Relaxed crystal structures

Nb16N (P4/mmm), no spin, relaxed in r2SCAN:
{"group": "P4/mmm", "cell": {"a": 6.554, "c": 6.9}, "sites": [["N", "1a", 0, 0, 0], ["Nb", "2g", 0, 0, 0.2904], ["Nb", "2h", 0.5, 0.5, 0.2465], ["Nb", "4i", 0, 0.5, 0.2516], ["Nb", "4j", 0.2433, 0.2433, 0], ["Nb", "4k", 0.2583, 0.2583, 0.5]]}

Nb16C (P4/mmm), no spin, relaxed in r2SCAN:
{"group": "P4/mmm", "cell": {"a": 6.568, "c": 6.897}, "sites": [["C", "1a", 0, 0, 0], ["Nb", "2g", 0, 0, 0.2946], ["Nb", "2h", 0.5, 0.5, 0.2495], ["Nb", "4i", 0, 0.5, 0.2504], ["Nb", "4j", 0.2432, 0.2432, 0], ["Nb", "4k", 0.2599, 0.2599, 0.5]]}

Nb16O (P4/mmm), no spin, relaxed in r2SCAN:
{"group": "P4/mmm", "cell": {"a": 6.546, "c": 6.923}, "sites": [["O", "1a", 0, 0, 0], ["Nb", "2g", 0, 0, 0.2911], ["Nb", "2h", 0.5, 0.5, 0.2453], ["Nb", "4i", 0, 0.5, 0.2515], ["Nb", "4j", 0.2474, 0.2474, 0], ["Nb", "4k", 0.2567, 0.2567, 0.5]]}

NbGeSb (P4/nmm), relaxed in LDA:
{"group": "P4/nmm", "origin": 2, "cell": {"a": 3.673, "c": 8.139}, "sites": [["Nb", "2c", 0.25, 0.25, 0.2454], ["Ge", "2a", 0.75, 0.25, 0], ["Sb", "2c", 0.25, 0.25, 0.6138]]}
